Relaxed crystal structures

Y2Sn5 (Pmmn), relaxed in r2SCAN:
{"group": "Pmmn", "origin": 2, "cell": {"a": 4.35, "b": 4.409, "c": 19.372}, "sites": [["Y", "2a", 0.25, 0.25, 0.1278], ["Y", "2b", 0.25, 0.75, 0.6975], ["Sn", "2a", 0.25, 0.25, 0.4261], ["Sn", "2a", 0.25, 0.25, 0.5753], ["Sn", "2a", 0.25, 0.25, 0.8404], ["Sn", "2b", 0.25, 0.75, 0.0009], ["Sn", "2b", 0.25, 0.75, 0.2634]]}

Ti3Sn (Pm-3n), no spin, relaxed in r2SCAN:
{"group": "Pm-3n", "cell": {"a": 5.227}, "sites": [["Sn", "2a", 0, 0, 0], ["Ti", "6c", 0.25, 0, 0.5]]}

Sc3Sn (Pm-3m), relaxed in r2SCAN:
{"group": "Pm-3m", "cell": {"a": 4.516}, "sites": [["Sn", "1a", 0, 0, 0], ["Sc", "3c", 0, 0.5, 0.5]]}

Sc3Sn (Pm-3m), relaxed in PBE:
{"group": "Pm-3m", "cell": {"a": 4.518}, "sites": [["Sn", "1a", 0, 0, 0], ["Sc", "3c", 0, 0.5, 0.5]]}

Sc3Sn (Pm-3n), relaxed in r2SCAN:
{"group": "Pm-3n", "cell": {"a": 5.68}, "sites": [["Sn", "2a", 0, 0, 0], ["Sc", "6c", 0.25, 0, 0.5]]}

Y4Sn3 (I-43d), relaxed in PBE:
{"group": "I-43d", "cell": {"a": 9.305}, "sites": [["Y", "16c", 0.0705, 0.0705, 0.0705], ["Sn", "12a", 0.375, 0, 0.25]]}
